Relaxed structures: Immm RbO(001) on Ia-3 Lu2O3(110)

6 cells of RbO(001) on 2 of Lu2O3(110), with [210] along [001]; the film is strained by +1.0% and −0.7% in the plane and +0.1% along its normal. The learned potential PET-MAD placed the film on the substrate, for up to three pairs of terminations. DFT then relaxed up to 6 Å on each side of the interface, with the rest of the substrate held and the rest of the film rigid, and the same atoms of each slab alone.

The strained slab of Immm RbO(001) alone (72 O and 72 Rb atoms), relaxed in r2SCAN+rVV10:
144
Lattice="5.9118 8.3605 0 -11.8235 8.3605 0 0 0 33.6" pbc="T T F"
Rb -2.334 2.892 6.579
Rb -8.243 7.072 6.577
Rb -2.331 7.072 6.579
Rb 3.58 7.071 6.578
Rb -8.241 11.252 6.578
Rb -2.331 11.252 6.578
O -3.076 4.981 8.102
O -1.574 4.981 8.094
O 2.836 4.98 8.101
O -8.987 9.161 8.1
O -7.485 9.161 8.093
O -3.075 9.161 8.101
O -1.573 9.162 8.094
O 2.836 9.161 8.101
O 4.338 9.161 8.094
O -7.485 13.341 8.095
O -3.076 13.341 8.1
O -1.573 13.342 8.093
Rb -5.279 4.984 9.728
Rb 0.633 4.984 9.728
Rb -11.191 9.164 9.727
Rb -5.279 9.164 9.728
Rb 0.633 9.164 9.728
Rb -5.279 13.344 9.728
Rb -2.321 2.89 9.861
Rb -8.232 7.071 9.86
Rb -2.321 7.071 9.861
Rb 3.591 7.071 9.861
Rb -8.233 11.25 9.861
Rb -2.321 11.252 9.86
O -0.113 2.894 11.539
O 1.384 2.894 11.537
O -6.025 7.075 11.539
O -4.528 7.075 11.537
O -0.113 7.075 11.539
O 1.384 7.075 11.538
O -6.025 11.255 11.539
O -4.528 11.255 11.537
O -0.113 11.255 11.539
O 1.384 11.255 11.537
O -6.024 15.435 11.539
O -4.528 15.436 11.537
Rb -5.277 4.986 13.242
Rb 0.635 4.986 13.242
Rb -11.188 9.166 13.242
Rb -5.276 9.166 13.242
Rb 0.635 9.166 13.242
Rb -5.277 13.346 13.242
Rb -2.318 2.894 13.324
Rb -8.23 7.075 13.324
Rb -2.318 7.075 13.324
Rb 3.593 7.075 13.324
Rb -8.23 11.255 13.324
Rb -2.318 11.255 13.324
O -3.07 4.961 15.039
O -1.562 5.013 15.042
O 2.842 4.961 15.039
O -8.982 9.141 15.039
O -3.07 9.141 15.039
O 2.842 9.141 15.039
O -7.474 9.193 15.042
O -1.562 9.193 15.042
O 4.35 9.193 15.042
O -3.07 13.321 15.039
O -7.474 13.374 15.042
O -1.562 13.374 15.042
Rb -2.321 2.896 16.76
Rb -5.274 4.984 16.841
Rb 0.637 4.984 16.841
Rb -8.232 7.076 16.76
Rb -2.321 7.076 16.76
Rb 3.591 7.076 16.76
Rb -11.186 9.165 16.841
Rb -5.274 9.165 16.841
Rb 0.637 9.165 16.841
Rb -8.232 11.256 16.76
Rb -2.321 11.256 16.76
Rb -5.274 13.345 16.841
O -0.114 2.871 18.557
O 1.394 2.923 18.56
O -6.026 7.051 18.557
O -4.518 7.103 18.56
O -0.114 7.051 18.557
O 1.394 7.103 18.56
O -6.026 11.231 18.557
O -0.114 11.231 18.557
O -4.518 11.283 18.56
O 1.394 11.283 18.56
O -6.026 15.411 18.557
O -4.518 15.464 18.56
Rb -5.277 4.986 20.277
Rb 0.635 4.986 20.277
Rb -11.188 9.166 20.277
Rb -5.276 9.166 20.277
Rb 0.635 9.166 20.277
Rb -5.277 13.346 20.277
Rb -2.318 2.894 20.358
Rb -8.23 7.075 20.358
Rb -2.318 7.075 20.358
Rb 3.593 7.075 20.358
Rb -8.23 11.255 20.358
Rb -2.318 11.255 20.358
O -3.073 4.98 22.053
O -1.568 4.984 22.059
O 2.838 4.98 22.053
O -8.985 9.161 22.053
O -7.48 9.164 22.059
O -3.073 9.161 22.053
O -1.568 9.164 22.059
O 2.839 9.161 22.053
O 4.344 9.164 22.059
O -7.48 13.344 22.059
O -3.073 13.341 22.053
O -1.568 13.344 22.059
Rb -2.326 2.89 23.849
Rb -5.279 4.975 23.766
Rb 0.633 4.975 23.766
Rb -8.238 7.07 23.849
Rb -2.326 7.07 23.849
Rb 3.586 7.07 23.849
Rb -11.19 9.155 23.766
Rb -5.279 9.155 23.766
Rb 0.633 9.155 23.766
Rb -8.238 11.251 23.849
Rb -2.326 11.251 23.849
Rb -5.279 13.336 23.766
O -0.123 2.887 25.483
O 1.387 2.886 25.496
O -6.035 7.067 25.483
O -4.524 7.066 25.496
O -0.123 7.067 25.483
O 1.387 7.066 25.496
O -6.035 11.247 25.483
O -4.524 11.247 25.496
O -0.123 11.247 25.483
O 1.387 11.247 25.496
O -6.035 15.427 25.483
O -4.524 15.427 25.496
Rb -5.293 4.981 27.054
Rb 0.618 4.981 27.054
Rb -11.205 9.161 27.054
Rb -5.293 9.161 27.054
Rb 0.618 9.161 27.054
Rb -5.293 13.341 27.054

The interface (80 Lu, 192 O and 72 Rb atoms), relaxed in r2SCAN+rVV10:
344
Lattice="5.9118 8.3605 0 -11.8235 8.3605 0 0 0 53.76" pbc="T T F"
O 0.826 4.126 7.014
O -2.13 12.486 7.014
O -8.106 10.649 7.097
O 0.762 10.649 7.097
O -2.43 5.718 7.236
Lu -7.642 8.573 7.244
Lu 1.225 8.573 7.244
O -5.386 14.079 7.236
O -6.493 6.754 7.255
O 2.374 6.754 7.255
Lu 1.488 2.146 7.418
Lu -1.467 10.507 7.418
Lu -4.407 6.322 7.455
Lu 4.46 6.322 7.455
O -0.664 1.874 7.605
Lu -1.201 4.028 7.596
O -9.637 8.367 7.637
O -0.769 8.367 7.637
O -3.62 10.235 7.605
Lu -4.157 12.388 7.596
Lu -7.2 5.172 8.686
Lu 1.668 5.172 8.686
O -4.957 5.049 8.997
Lu -1.661 7.018 9.015
O -3.788 7.588 8.967
O 5.08 7.588 8.967
O -6.746 9.131 9.025
O 2.121 9.131 9.025
O -7.913 13.41 8.997
Lu -4.617 15.379 9.015
Lu -7.57 11.251 9.101
Lu 1.298 11.251 9.101
O 1.997 2.998 9.296
O -2.498 3.281 9.263
O -0.438 5.22 9.252
O -0.959 11.359 9.296
O -5.454 11.641 9.263
O -3.393 13.58 9.252
Lu -1.642 1.225 9.36
Lu -4.598 9.585 9.36
O -9.585 8.261 10.616
O -0.718 8.261 10.616
O -6.9 6.208 10.694
O 1.968 6.208 10.694
Lu -4.64 6.411 10.743
Lu 4.228 6.411 10.743
O -0.435 2.232 10.888
O -3.391 10.593 10.888
Lu -1.466 4.191 10.959
O -2.509 6.129 11.035
Lu -7.395 8.357 10.975
Lu 1.472 8.357 10.975
Lu -4.421 12.552 10.959
O -5.465 14.489 11.035
Lu -10.138 10.319 11.187
Lu -1.271 10.319 11.187
O -7.888 10.516 11.194
O 0.979 10.516 11.194
O -5.194 8.432 11.3
O 3.674 8.432 11.3
Lu -10.15 7.177 12.546
Lu -1.282 7.177 12.546
O -2.507 3.132 12.622
O -4.941 5.407 12.63
O -5.463 11.492 12.622
O -7.896 13.767 12.63
O -0.449 5.082 12.707
O -3.405 13.442 12.707
Lu -1.282 1.322 12.786
Lu -7.194 5.503 12.786
Lu 1.674 5.503 12.786
Lu -4.238 9.683 12.786
O 1.985 3.361 12.865
O -8.035 7.595 12.942
O 0.832 7.595 12.942
O -10.991 9.131 12.95
O -2.123 9.131 12.95
O -0.971 11.721 12.865
Lu -4.63 3.274 13.026
Lu -7.586 11.634 13.026
O -5.079 8.356 14.276
O 3.788 8.356 14.276
Lu -1.674 4.319 14.356
O -2.252 6.504 14.361
Lu -4.63 12.679 14.356
O -5.208 14.865 14.361
O -8.164 10.13 14.511
O 0.703 10.13 14.511
Lu 1.478 2.09 14.596
Lu -4.434 6.27 14.596
Lu 4.434 6.27 14.596
Lu -1.478 10.451 14.596
O -0.704 2.41 14.681
O -3.659 10.771 14.681
O -6.615 6.037 14.831
O 2.252 6.037 14.831
Lu -7.194 8.222 14.836
Lu 1.674 8.222 14.836
O -3.788 4.185 14.916
O -6.744 12.545 14.916
Lu -1.282 0.906 16.166
O 2.123 3.41 16.242
O -0.832 4.946 16.25
Lu -4.238 9.267 16.166
O -0.832 11.77 16.242
O -3.788 13.306 16.25
O -10.852 9.18 16.327
O -1.985 9.18 16.327
Lu -1.674 7.038 16.406
Lu -7.586 11.219 16.406
Lu 1.282 11.219 16.406
Lu -4.63 15.399 16.406
O -8.419 7.459 16.485
O 0.449 7.459 16.485
Lu -7.586 5.364 16.646
Lu 1.282 5.364 16.646
O -3.927 7.134 16.562
O 4.941 7.134 16.562
O -6.361 9.409 16.57
O 2.507 9.409 16.57
O -3.659 4.094 17.896
O -6.615 12.454 17.896
O -0.971 2.046 17.981
Lu 1.282 2.229 17.976
O -3.927 10.406 17.981
Lu -1.674 10.589 17.976
O -6.361 6.411 18.131
O 2.507 6.411 18.131
Lu -1.478 4.18 18.216
Lu -7.39 8.361 18.216
Lu 1.478 8.361 18.216
Lu -4.434 12.541 18.216
O -8.419 10.31 18.301
O 0.449 10.31 18.301
O 0.704 4.267 18.536
Lu -4.238 6.132 18.456
O -1.985 6.315 18.451
O -2.252 12.627 18.536
Lu -7.194 14.492 18.456
O -4.941 14.675 18.451
Lu -7.168 11.361 19.745
Lu -4.22 3.005 19.782
O -8.441 7.306 19.858
O 0.441 7.326 19.852
O -6.356 9.246 19.938
O 2.52 9.266 19.946
O -10.848 9.561 19.872
O -1.986 9.581 19.865
Lu -1.275 1.331 20.035
Lu -7.176 5.508 20.001
Lu 1.676 5.506 19.988
O 4.941 7.545 20.05
Lu -4.243 9.689 20.015
O -3.917 7.543 20.105
O -8.054 13.288 20.135
O -2.108 3.451 20.207
O -5.066 4.961 20.19
Lu -1.683 7.471 20.222
O -5.054 11.785 20.212
Lu -4.665 15.789 20.268
O 0.863 4.14 21.504
O -8.191 10.652 21.49
O -2.099 12.517 21.511
Lu -7.614 8.463 21.587
Lu 1.332 8.48 21.624
O 0.697 10.649 21.556
O -2.249 5.995 21.777
Lu 4.391 6.268 21.831
O -5.244 14.276 21.757
Lu -4.467 6.273 21.925
O -6.615 6.593 21.881
O 2.225 6.554 21.863
Lu -10.361 10.406 21.854
Lu -1.477 10.44 21.856
O -0.69 1.925 22.064
O -3.674 10.189 22.07
Lu -1.301 4.049 22.167
O -9.723 8.345 22.239
O -0.815 8.367 22.181
Lu -4.233 12.44 22.195
Lu 1.7 4.965 23.233
O 5.042 7.716 23.151
Lu -1.273 13.368 23.269
O -5.019 4.894 23.404
O -6.742 9.178 23.411
Lu -7.572 11.257 23.383
Lu -1.673 7.04 23.464
O 2.167 9.133 23.492
Lu 1.262 11.169 23.525
O -7.946 13.323 23.451
O -3.702 7.627 23.578
Lu -4.783 15.415 23.59
O -2.524 3.235 23.668
Lu -4.748 9.49 23.705
O -9.71 11.262 23.737
O -5.421 11.531 23.721
Lu -1.67 1.186 23.797
O -0.298 5.481 23.76
O -0.949 11.261 23.756
O -3.306 13.823 23.753
O -0.389 0.671 25.533
O -5.445 16.159 25.563
Rb 3.749 6.886 25.761
Rb -9.515 9.709 26.002
Rb -3.765 5.191 26.116
Rb -2.003 12.134 26.294
Rb 0.29 5.949 26.478
Rb -5.979 11.694 26.514
O 1.974 7.751 27.747
O 0.39 12.088 27.723
O -6.015 5.134 27.766
O -2 6.512 27.784
O -7.492 9.501 27.786
O -3.725 10.756 27.804
O -1.62 5.091 28.047
O -8.082 10.859 28.004
O 2.445 6.371 28.074
O -4.031 12.168 28.171
Rb -6.669 7.253 29.315
Rb 1.112 9.977 29.311
Rb 4.052 7.934 29.43
Rb -2.812 8.629 29.397
Rb -0.871 3.077 29.481
Rb -3.875 5.115 29.512
Rb -4.725 14.208 29.53
Rb 3.111 4.442 29.612
Rb 0.133 6.574 29.619
Rb -9.549 9.349 29.565
Rb -5.78 10.652 29.628
Rb -1.707 12.109 29.571
O 3.378 9.945 31.136
O -3.039 2.998 31.188
O 1.356 2.966 31.22
O -4.52 7.198 31.239
O -8.936 7.286 31.164
O -0.566 8.618 31.24
O -1.059 10.03 31.239
O -2.532 14.231 31.202
O -6.953 14.281 31.232
O 0.861 4.382 31.262
O -5.019 8.609 31.251
O -6.456 12.864 31.252
Rb -0.818 3.039 32.946
Rb 3.123 4.433 32.946
Rb -6.73 7.22 32.946
Rb -2.789 8.613 32.946
Rb 1.152 10.007 32.946
Rb -4.759 14.187 32.946
Rb -3.776 5.131 33.027
Rb 0.165 6.525 33.027
Rb 4.106 7.918 33.027
Rb -9.688 9.312 33.027
Rb -5.747 10.705 33.027
Rb -1.805 12.098 33.027
O -0.06 0.977 34.746
O -1.577 5.111 34.743
O -5.972 5.157 34.746
O 2.364 6.505 34.743
O -2.03 6.551 34.746
O 1.911 7.944 34.746
O -7.489 9.292 34.743
O -7.942 10.731 34.746
O -3.548 10.685 34.743
O -4.001 12.124 34.746
O 0.393 12.079 34.743
O -5.518 16.259 34.743
Rb -0.82 3.041 36.544
Rb 3.121 4.435 36.544
Rb -3.774 5.13 36.463
Rb 0.167 6.523 36.463
Rb -6.732 7.221 36.544
Rb 4.108 7.917 36.463
Rb -2.791 8.615 36.544
Rb -9.686 9.31 36.463
Rb 1.15 10.008 36.544
Rb -5.745 10.703 36.463
Rb -1.803 12.097 36.463
Rb -4.761 14.188 36.544
O 1.379 3.021 38.26
O -3.016 3.067 38.263
O 0.925 4.46 38.263
O -8.928 7.247 38.263
O -4.533 7.202 38.26
O -4.986 8.641 38.263
O -0.592 8.595 38.26
O -1.045 10.034 38.263
O 3.349 9.989 38.26
O -6.504 12.775 38.26
O -6.957 14.214 38.263
O -2.563 14.169 38.26
Rb -0.818 3.039 39.981
Rb 3.123 4.433 39.981
Rb -6.73 7.22 39.981
Rb -2.789 8.613 39.981
Rb 1.152 10.007 39.981
Rb -4.759 14.187 39.981
Rb -3.776 5.131 40.062
Rb 0.165 6.525 40.062
Rb 4.106 7.918 40.062
Rb -9.688 9.312 40.062
Rb -5.747 10.705 40.062
Rb -1.805 12.098 40.062
O -0.086 0.962 41.763
O -5.998 5.142 41.763
O -1.558 5.115 41.757
O -2.057 6.535 41.763
O 2.384 6.508 41.757
O 1.885 7.929 41.763
O -7.47 9.295 41.757
O -7.968 10.716 41.763
O -3.528 10.689 41.757
O -4.027 12.109 41.763
O 0.413 12.082 41.757
O -5.499 16.262 41.757
Rb -0.827 3.034 43.47
Rb 3.114 4.427 43.47
Rb -6.739 7.214 43.47
Rb -2.798 8.608 43.47
Rb 1.143 10.001 43.47
Rb -4.769 14.181 43.47
Rb -3.777 5.122 43.552
Rb 0.164 6.516 43.552
Rb 4.105 7.909 43.552
Rb -9.689 9.303 43.552
Rb -5.748 10.696 43.552
Rb -1.807 12.09 43.552
O -3.048 3.049 45.199
O 1.397 3.018 45.186
O 0.893 4.442 45.199
O -8.96 7.229 45.199
O -4.515 7.199 45.186
O -5.019 8.622 45.199
O -0.574 8.592 45.186
O -1.078 10.016 45.199
O 3.367 9.985 45.186
O -6.486 12.772 45.186
O -6.99 14.196 45.199
O -2.544 14.166 45.186
Rb -0.818 3.022 46.757
Rb 3.124 4.415 46.757
Rb -6.729 7.202 46.757
Rb -2.788 8.595 46.757
Rb 1.153 9.989 46.757
Rb -4.759 14.169 46.757
